Relaxed surfaces of ZrNiGe (Pnma)

Miller indices refer to the conventional cell with roughly a = 6.5 Å, b = 3.9 Å, c = 7.3 Å. A slab's termination, or an adsorbate's site, needn't be the most stable one. Unless it was free, the lattice is the bulk crystal's, which may come from another functional.

A (101) slab (12 Ge, 12 Ni and 12 Zr atoms), relaxed in r2SCAN+rVV10:
36
Lattice="3.8678 0 0 0 9.8064 0 0 0 28.1075" pbc="T T F"
Ge 0.967 0.005 7.762
Zr 2.901 1.913 7.9
Zr 0.967 6.904 7.884
Ge 0.967 3.828 8.423
Ni 2.901 5.086 8.416
Ni 2.901 8.796 8.455
Ni 0.967 1.656 9.682
Ge 2.901 6.916 9.863
Ni 0.967 5.626 10.25
Zr 0.967 8.718 10.633
Zr 2.901 3.664 10.669
Ge 2.901 0.898 10.834
Ge 0.967 4.482 12.451
Zr 2.901 6.485 12.539
Zr 0.967 1.716 12.638
Ni 2.901 9.547 13.07
Ge 0.967 8.226 13.407
Ni 2.901 3.847 13.66
Ni 0.967 5.959 14.447
Ge 2.901 1.58 14.7
Ni 0.967 0.259 15.037
Zr 2.901 8.09 15.47
Zr 0.967 3.321 15.568
Ge 2.901 5.325 15.657
Ge 0.967 8.909 17.274
Zr 0.967 6.143 17.439
Zr 2.901 1.088 17.475
Ni 2.901 4.181 17.857
Ge 0.967 2.89 18.244
Ni 2.901 8.151 18.426
Ni 0.967 1.011 19.653
Ni 0.967 4.72 19.691
Ge 2.901 5.979 19.685
Zr 2.901 2.902 20.224
Zr 0.967 7.893 20.207
Ge 2.901 9.801 20.346

A (210) slab (20 Ge, 20 Ni and 20 Zr atoms), relaxed in r2SCAN+rVV10:
60
Lattice="7.3085 0 0 0 10.1286 0 0 0 26.4139" pbc="T T F"
Ge 4.519 0.365 7.443
Ge 6.444 5.43 7.443
Zr 5.851 2.8 7.776
Zr 5.111 7.865 7.776
Ni 4.182 4.957 8.317
Ni 6.781 10.022 8.317
Ni 3.231 2.167 8.481
Ni 0.424 7.231 8.481
Ge 0.859 1.765 8.717
Zr 1.42 4.457 8.74
Ge 2.795 6.829 8.717
Zr 2.234 9.521 8.74
Ge 4.467 3.365 10.064
Ge 6.495 8.429 10.064
Zr 5.062 0.681 10.204
Zr 5.9 5.745 10.204
Ni 6.86 2.771 10.586
Ni 4.103 7.835 10.586
Ni 0.485 0.179 10.803
Ni 3.169 5.244 10.803
Zr 2.221 2.262 11.223
Zr 1.433 7.326 11.223
Ge 0.814 4.645 11.408
Ge 2.84 9.709 11.408
Ge 6.496 1.245 12.508
Ge 4.467 6.309 12.508
Zr 5.061 3.63 12.686
Zr 5.902 8.695 12.686
Ni 4.115 0.694 13.104
Ni 6.848 5.758 13.104
Ni 0.461 3.103 13.31
Ni 3.194 8.168 13.31
Zr 1.407 0.167 13.728
Zr 2.248 5.231 13.728
Ge 2.842 2.552 13.905
Ge 0.812 7.617 13.905
Ge 6.494 4.217 15.006
Ge 4.469 9.281 15.006
Zr 5.875 1.536 15.191
Zr 5.088 6.6 15.191
Ni 4.139 3.618 15.611
Ni 6.823 8.682 15.611
Ni 3.206 1.027 15.827
Ni 0.448 6.091 15.827
Zr 1.408 3.116 16.21
Zr 2.246 8.181 16.21
Ge 0.813 0.433 16.35
Ge 2.841 5.497 16.35
Ge 4.513 2.033 17.697
Zr 5.888 4.405 17.674
Ge 6.449 7.097 17.697
Zr 5.074 9.469 17.674
Ni 6.885 1.63 17.933
Ni 4.078 6.695 17.933
Ni 3.126 3.905 18.097
Ni 0.528 8.969 18.097
Zr 2.197 0.997 18.638
Zr 1.457 6.062 18.638
Ge 0.865 3.432 18.971
Ge 2.789 8.497 18.971

A (201) slab (16 Ge, 16 Ni and 16 Zr atoms), relaxed in r2SCAN+rVV10:
48
Lattice="3.8678 0 0 0 16.0128 0 0 0 26.0505" pbc="T T F"
Ge 0.967 14.698 7.512
Zr 0.967 1.783 7.806
Ni 2.901 15.917 7.85
Zr 0.967 9.156 8.113
Ni 0.967 12.328 8.225
Ge 0.967 4.623 8.536
Ge 2.901 10.964 8.546
Ni 2.901 3.455 8.905
Zr 2.901 6.504 9.091
Zr 2.901 13.768 9.361
Ge 2.901 1.243 9.724
Ni 0.967 15.876 9.712
Ge 0.967 7.942 10.49
Ni 2.901 9.343 10.499
Zr 0.967 11.312 10.676
Ni 0.967 5.575 10.841
Zr 0.967 2.706 10.968
Ge 0.967 14.076 11.405
Ge 2.901 4.548 11.701
Zr 2.901 15.956 12.099
Ni 2.901 13.035 12.243
Zr 2.901 7.23 12.39
Ni 0.967 9.266 12.562
Ge 2.901 10.616 12.623
Ge 0.967 1.395 13.428
Ni 2.901 2.745 13.488
Zr 0.967 4.781 13.661
Ni 0.967 14.989 13.808
Zr 0.967 12.068 13.952
Ge 0.967 7.463 14.349
Ge 2.901 13.948 14.645
Zr 2.901 9.305 15.083
Ni 2.901 6.437 15.21
Zr 2.901 0.699 15.374
Ni 0.967 2.668 15.552
Ge 2.901 4.069 15.561
Ge 0.967 10.768 16.327
Ni 2.901 12.148 16.339
Zr 0.967 14.256 16.69
Zr 0.967 5.507 16.96
Ni 0.967 8.556 17.146
Ge 0.967 1.047 17.504
Ge 2.901 7.388 17.515
Ni 2.901 15.696 17.825
Zr 2.901 2.855 17.937
Zr 2.901 10.228 18.245
Ni 0.967 12.106 18.2
Ge 2.901 13.326 18.539

A (100) slab (16 Ge, 16 Ni and 16 Zr atoms), relaxed in r2SCAN+rVV10:
48
Lattice="3.8678 0 0 0 14.6171 0 0 0 28.2934" pbc="T T F"
Zr 0.967 8.525 7.744
Zr 2.901 5.626 7.755
Ni 0.967 4.189 8.832
Ge 2.901 10.046 8.834
Ge 2.901 2.834 8.989
Ni 0.967 11.416 9.091
Ge 0.967 13.899 9.389
Ge 0.967 6.519 9.469
Ni 2.901 0.433 10.046
Ni 2.901 7.777 9.984
Zr 2.901 12.369 10.657
Zr 2.901 5.024 10.832
Zr 0.967 2.215 10.868
Zr 0.967 9.524 10.935
Ni 0.967 14.148 11.832
Ni 0.967 6.826 11.867
Ge 2.901 0.826 12.407
Ge 2.901 8.135 12.419
Ge 0.967 11.766 12.618
Ge 0.967 4.41 12.667
Ni 2.901 3.165 13.195
Ni 2.901 10.492 13.165
Zr 2.901 5.895 14.045
Zr 2.901 13.206 14.011
Zr 0.967 1.414 14.248
Zr 0.967 8.72 14.282
Ni 0.967 4.144 15.099
Ni 0.967 11.434 15.128
Ge 2.901 2.899 15.627
Ge 2.901 10.159 15.676
Ge 0.967 6.482 15.886
Ge 0.967 13.791 15.874
Ni 2.901 0.483 16.426
Ni 2.901 7.778 16.462
Zr 2.901 5.094 17.426
Zr 2.901 12.402 17.358
Zr 0.967 2.285 17.462
Zr 0.967 9.557 17.636
Ni 0.967 6.876 18.248
Ni 0.967 14.149 18.309
Ge 2.901 0.79 18.825
Ge 2.901 8.026 18.904
Ni 2.901 10.51 19.202
Ge 0.967 4.474 19.305
Ni 2.901 3.12 19.461
Ge 0.967 11.879 19.459
Zr 0.967 1.682 20.539
Zr 2.901 13.4 20.549
